Relaxed structures: Fm-3m LaH2(111) on R-3m KNdTe2(10-11)

11 cells of LaH2(111) on 4 of KNdTe2(10-11), with [21-3] along [2-31-1]; the film is strained by +1.8% and −2.4% in the plane and +0.2% along its normal. The learned potential PET-MAD placed the film on the substrate, for up to three pairs of terminations. DFT then relaxed up to 6 Å on each side of the interface, with the rest of the substrate held and the rest of the film rigid, and the same atoms of each slab alone.

The interface (88 H, 24 K, 44 La, 24 Nd and 48 Te atoms), relaxed in r2SCAN+rVV10:
228
Lattice="-6.8934 -8.223 0 11.489 -8.223 0 0 0 50.4" pbc="T T F"
K 6.87 -11.929 7.206
K 4.572 -3.706 7.206
Te -0.022 -9.602 7.984
Te 9.169 -9.602 7.984
Te -4.578 -9.547 7.955
Te 4.613 -9.547 7.955
Nd 4.573 -16.15 9.207
Nd 2.275 -7.927 9.207
Nd -2.282 -7.875 9.261
Nd 6.909 -7.875 9.261
Te 2.311 -14.033 10.132
Te -4.618 -5.757 10.078
Te 0.013 -5.809 10.132
Te 4.574 -5.757 10.078
K 0.033 -11.512 11.001
K 4.56 -11.496 10.991
K -2.265 -3.289 11.001
K 2.262 -3.273 10.991
Te -2.309 -9.079 12.143
Te 2.303 -9.069 12.133
Te 6.882 -9.079 12.143
Te 0.005 -0.846 12.133
Nd -4.596 -7.001 13.115
Nd 0 -7.001 13.115
Nd 4.596 -7.001 13.115
Nd 9.191 -7.001 13.115
Te 4.596 -13.261 14.138
Te -2.298 -5.038 14.138
Te 2.298 -5.038 14.138
Te 6.893 -5.038 14.138
K -2.298 -10.791 15.079
K 2.298 -10.791 15.079
K 6.893 -10.791 15.079
K 0 -2.568 15.079
Te -4.596 -8.321 16.019
Te 0 -8.321 16.019
Te 4.596 -8.321 16.019
Te 9.191 -8.321 16.019
Nd 4.596 -14.582 17.042
Nd -2.298 -6.359 17.042
Nd 2.298 -6.359 17.042
Nd 6.893 -6.359 17.042
Te 2.298 -12.619 18.066
Te 6.893 -12.619 18.066
Te 0 -4.396 18.066
Te 4.596 -4.396 18.066
K 0 -10.149 19.006
K 4.596 -10.149 19.006
K 9.191 -10.149 19.006
K 2.298 -1.926 19.006
Te 4.596 -15.902 19.947
Te -2.298 -7.679 19.947
Te 2.298 -7.679 19.947
Te 6.893 -7.679 19.947
Nd 2.298 -13.94 20.97
Nd -4.596 -5.717 20.97
Nd 0 -5.717 20.97
Nd 4.596 -5.717 20.97
Te 0 -11.977 21.994
Te 4.596 -11.977 21.994
Te -2.298 -3.754 21.994
Te 2.298 -3.754 21.994
K -2.298 -9.507 22.934
K 2.298 -9.507 22.934
K 6.893 -9.507 22.934
K 0 -1.284 22.934
Te -4.596 -7.037 23.875
Te 0 -7.037 23.875
Te 4.596 -7.037 23.875
Te 9.191 -7.037 23.875
Nd 4.596 -13.298 24.898
Nd -2.298 -5.075 24.898
Nd 2.298 -5.075 24.898
Nd 6.893 -5.075 24.898
Te 2.288 -11.414 26.025
Te 0.027 -3.173 25.989
Te 6.876 -11.346 26.105
Te -2.316 -11.366 26.162
K -4.761 -8.848 26.713
K 4.491 -8.954 26.766
K 0.082 -8.928 26.802
K 9.36 -8.943 26.813
Te 7.01 -6.564 27.572
Te 2.285 -6.611 27.812
Te -2.387 -6.333 27.784
Te 4.614 -14.724 28.018
Nd 4.708 -4.915 28.799
Nd 0.019 -4.66 28.824
Nd 2.251 -12.842 28.901
Nd 6.77 -12.73 29.005
K -2.524 -9.053 29.279
K 6.875 -8.833 29.657
Te -2.018 -2.532 29.938
Te -0.161 -11.129 30.144
Te 4.121 -10.586 30.067
Te 2.467 -3.26 30.239
H -0.219 -4.983 31.096
H 2.214 -13.977 31.243
H 5.07 -6.536 31.286
H 6.256 -13.294 31.353
H -2.8 -8.235 31.702
H 1.126 -7.442 31.735
H 0.142 -0.636 31.854
H 7.486 -9.538 32.036
La 1.504 -9.671 32.521
La 9.432 -8.198 32.484
La -4.979 -7.394 32.5
La -1.038 -6.692 32.532
La 2.853 -5.884 32.488
La 6.918 -5.184 32.534
La 4.015 -12.645 32.593
La 7.896 -11.85 32.605
La 0.342 -2.916 32.557
La -2.468 -10.45 32.655
La 5.38 -8.881 32.716
H 4.31 -14.918 33.231
H -0.684 -8.91 33.249
H 3.17 -8.08 33.249
H 7.223 -7.428 33.243
H 1.847 -12.014 33.255
H 5.802 -11.179 33.349
H -4.708 -9.624 33.274
H -3.214 -5.92 33.266
H 0.687 -5.236 33.338
H 4.74 -4.567 33.258
H -1.798 -2.183 33.349
H -0.292 -11.172 33.551
H 3.616 -10.385 33.574
H 2.571 -3.686 33.633
H 1.43 -9.68 34.9
H 9.371 -8.189 34.862
H -5.042 -7.445 34.866
H -1.072 -6.704 34.906
H 2.875 -5.957 34.873
H 6.855 -5.206 34.922
H 0.37 -2.946 34.949
H 3.929 -12.668 34.961
H 7.891 -11.918 34.986
H -2.526 -10.443 34.992
H 5.39 -8.937 35.025
La 4.26 -14.947 35.723
La -3.258 -5.979 35.717
La 1.735 -11.98 35.766
La 5.725 -11.224 35.804
La -4.727 -9.695 35.758
La -0.742 -8.944 35.773
La 3.193 -8.191 35.762
La 7.198 -7.461 35.752
La 0.686 -5.244 35.753
La 4.66 -4.534 35.76
La -1.805 -2.228 35.756
H 2.072 -14.229 36.557
H 6.041 -13.482 36.557
H -0.434 -11.239 36.557
H 3.535 -10.491 36.557
H 7.503 -9.744 36.557
H -2.941 -8.249 36.557
H 1.028 -7.501 36.557
H 4.997 -6.754 36.557
H -1.479 -4.511 36.557
H 2.49 -3.764 36.557
H -0.017 -0.773 36.557
H 4.259 -14.944 38.186
H 1.752 -11.954 38.186
H 5.721 -11.207 38.186
H -4.723 -9.711 38.186
H -0.754 -8.964 38.186
H 3.215 -8.216 38.186
H 7.184 -7.469 38.186
H -3.261 -5.974 38.186
H 0.708 -5.226 38.186
H 4.677 -4.479 38.186
H -1.799 -2.236 38.186
La 2.072 -14.225 39.006
La 6.041 -13.477 39.006
La -0.434 -11.235 39.006
La 3.535 -10.487 39.006
La 7.504 -9.74 39.006
La -2.941 -8.245 39.006
La 1.028 -7.497 39.006
La 4.997 -6.75 39.006
La -1.479 -4.507 39.006
La 2.49 -3.76 39.006
La -0.016 -0.769 39.006
H 3.865 -12.756 39.855
H 7.833 -12.008 39.855
H -2.611 -10.513 39.855
H 1.358 -9.766 39.855
H 5.327 -9.018 39.855
H 9.296 -8.271 39.855
H -5.118 -7.523 39.855
H -1.149 -6.776 39.855
H 2.82 -6.028 39.855
H 6.789 -5.28 39.855
H 0.313 -3.038 39.855
H 2.075 -14.229 41.472
H 6.044 -13.481 41.472
H -0.432 -11.239 41.472
H 3.537 -10.491 41.472
H 7.506 -9.744 41.472
H -2.939 -8.249 41.472
H 1.03 -7.501 41.472
H 4.999 -6.753 41.472
H -1.476 -4.511 41.472
H 2.493 -3.763 41.472
H -0.014 -0.773 41.472
La 3.859 -12.76 42.203
La 7.828 -12.012 42.203
La -2.617 -10.517 42.203
La 1.352 -9.77 42.203
La 5.321 -9.022 42.203
La 9.29 -8.274 42.203
La -5.124 -7.527 42.203
La -1.155 -6.779 42.203
La 2.814 -6.032 42.203
La 6.783 -5.284 42.203
La 0.307 -3.042 42.203
H 4.193 -15.022 43.098
H 1.686 -12.032 43.098
H 5.655 -11.284 43.098
H -0.821 -9.042 43.098
H 3.148 -8.294 43.098
H 7.117 -7.546 43.098
H -3.327 -6.051 43.098
H 0.642 -5.304 43.098
H 4.61 -4.556 43.098
H -1.865 -2.314 43.098
H 2.104 -1.566 43.098

The strained slab of Fm-3m LaH2(111) alone (88 H and 44 La atoms), relaxed in r2SCAN+rVV10:
132
Lattice="-6.8934 -8.223 0 11.489 -8.223 0 0 0 25.6" pbc="T T F"
H 2.158 -14.104 7.071
H 6.127 -13.356 7.071
H -0.349 -11.113 7.071
H 3.62 -10.366 7.071
H 7.589 -9.618 7.071
H -2.855 -8.123 7.071
H 1.114 -7.376 7.071
H 5.083 -6.628 7.071
H -1.393 -4.386 7.071
H 2.576 -3.638 7.071
H 0.069 -0.648 7.071
La 3.948 -12.632 8
La 7.917 -11.884 8
La -2.527 -10.389 8
La 1.442 -9.642 8
La 5.411 -8.894 8
La 9.38 -8.146 8
La -5.034 -7.399 8
La -1.065 -6.651 8
La 2.904 -5.904 8
La 6.873 -5.156 8
La 0.397 -2.914 8
H 4.274 -14.901 8.703
H 1.767 -11.911 8.703
H 5.736 -11.164 8.703
H -4.708 -9.669 8.703
H -0.739 -8.921 8.703
H 3.229 -8.174 8.703
H 7.198 -7.426 8.703
H -3.246 -5.931 8.703
H 0.723 -5.183 8.703
H 4.692 -4.436 8.703
H -1.784 -2.193 8.703
H 3.939 -12.645 10.33
H 7.908 -11.897 10.33
H -2.537 -10.402 10.33
H 1.432 -9.654 10.33
H 5.401 -8.907 10.33
H 9.37 -8.159 10.33
H -5.043 -7.412 10.33
H -1.074 -6.664 10.33
H 2.895 -5.917 10.33
H 6.864 -5.169 10.33
H 0.388 -2.926 10.33
La 4.265 -14.914 11.157
La 1.759 -11.924 11.157
La 5.728 -11.176 11.157
La -4.717 -9.681 11.157
La -0.748 -8.933 11.157
La 3.221 -8.186 11.157
La 7.19 -7.438 11.157
La -3.255 -5.943 11.157
La 0.714 -5.196 11.157
La 4.683 -4.448 11.157
La -1.792 -2.206 11.157
H 2.083 -14.194 11.983
H 6.052 -13.446 11.983
H -0.424 -11.204 11.983
H 3.545 -10.456 11.983
H 7.514 -9.709 11.983
H -2.93 -8.213 11.983
H 1.039 -7.466 11.983
H 5.008 -6.718 11.983
H -1.468 -4.476 11.983
H 2.501 -3.728 11.983
H -0.006 -0.738 11.983
H 4.27 -14.909 13.612
H 1.763 -11.919 13.612
H 5.732 -11.171 13.612
H -4.712 -9.676 13.612
H -0.744 -8.929 13.612
H 3.225 -8.181 13.612
H 7.194 -7.433 13.612
H -3.25 -5.938 13.612
H 0.719 -5.191 13.612
H 4.688 -4.443 13.612
H -1.788 -2.201 13.612
La 2.083 -14.19 14.432
La 6.052 -13.442 14.432
La -0.423 -11.2 14.432
La 3.545 -10.452 14.432
La 7.514 -9.704 14.432
La -2.93 -8.209 14.432
La 1.039 -7.462 14.432
La 5.008 -6.714 14.432
La -1.468 -4.472 14.432
La 2.501 -3.724 14.432
La -0.006 -0.734 14.432
H 3.875 -12.72 15.282
H 7.844 -11.973 15.282
H -2.6 -10.478 15.282
H 1.369 -9.73 15.282
H 5.338 -8.983 15.282
H 9.306 -8.235 15.282
H -5.107 -7.488 15.282
H -1.138 -6.74 15.282
H 2.831 -5.993 15.282
H 6.8 -5.245 15.282
H 0.324 -3.002 15.282
H 2.086 -14.194 16.898
H 6.055 -13.446 16.898
H -0.421 -11.203 16.898
H 3.548 -10.456 16.898
H 7.517 -9.708 16.898
H -2.928 -8.213 16.898
H 1.041 -7.466 16.898
H 5.01 -6.718 16.898
H -1.466 -4.476 16.898
H 2.503 -3.728 16.898
H -0.003 -0.738 16.898
La 3.869 -12.724 17.63
La 7.838 -11.977 17.63
La -2.606 -10.482 17.63
La 1.363 -9.734 17.63
La 5.332 -8.987 17.63
La 9.301 -8.239 17.63
La -5.113 -7.492 17.63
La -1.144 -6.744 17.63
La 2.825 -5.996 17.63
La 6.794 -5.249 17.63
La 0.318 -3.006 17.63
H 4.203 -14.986 18.524
H 1.697 -11.996 18.524
H 5.666 -11.249 18.524
H -0.81 -9.006 18.524
H 3.159 -8.259 18.524
H 7.128 -7.511 18.524
H -3.317 -6.016 18.524
H 0.652 -5.268 18.524
H 4.621 -4.521 18.524
H -1.854 -2.278 18.524
H 2.115 -1.531 18.524
